Relaxed structures: Fm-3m VN(100) on P4/nmm Bi2OS2(001)

2 cells of VN(100) on 1 of Bi2OS2(001), with [010] along [100]; the film is strained by −3.6% and −3.6% in the plane and +2.4% along its normal. The learned potential PET-MAD placed the film on the substrate, for up to three pairs of terminations. DFT then relaxed up to 6 Å on each side of the interface, with the rest of the substrate held and the rest of the film rigid, and the same atoms of each slab alone.

The slab of P4/nmm Bi2OS2(001) alone (8 Bi, 4 O and 8 S atoms), relaxed in r2SCAN+rVV10:
20
Lattice="3.9508 0 0 0 3.9508 0 0 0 38.4" pbc="T T F"
S 0.004 1.98 6.819
Bi 1.967 0.002 7.162
S 1.976 0.002 9.648
Bi 0 1.975 10.982
O 0 0 12.237
O 1.975 1.975 12.237
Bi 1.975 0 13.492
S 0 1.975 14.844
Bi 0 1.975 17.347
S 1.975 0 17.709
S 0 1.975 20.686
Bi 1.975 0 21.047
S 1.975 0 23.551
Bi 0 1.975 24.902
O 0 0 26.157
O 1.975 1.975 26.157
Bi 1.975 0 27.412
S 0.001 1.974 28.744
Bi 3.948 1.979 31.23
S 1.98 3.949 31.581

The strained slab of Fm-3m VN(100) alone (12 N and 12 V atoms), relaxed in r2SCAN+rVV10:
24
Lattice="3.9508 0 0 0 3.9508 0 0 0 24" pbc="T T F"
N 2.006 1.863 6.589
N 0.006 3.839 6.59
V 0.034 1.863 6.901
V 1.977 3.838 6.902
V 1.916 1.872 8.708
V 0.097 3.845 8.708
N 3.909 1.869 8.854
N 2.055 3.845 8.854
N 1.956 1.864 10.874
N 0.055 3.837 10.874
V 3.912 1.86 11.092
V 2.05 3.838 11.091
N 0.017 1.864 13.033
V 1.993 1.864 13.033
V 0.017 3.839 13.033
N 1.993 3.839 13.033
N 1.995 1.858 15.094
N 0.019 3.834 15.094
V 0.019 1.858 15.283
V 1.994 3.834 15.283
V 1.992 1.868 17.084
V 0.017 3.843 17.084
N 0.018 1.868 17.369
N 1.994 3.844 17.369
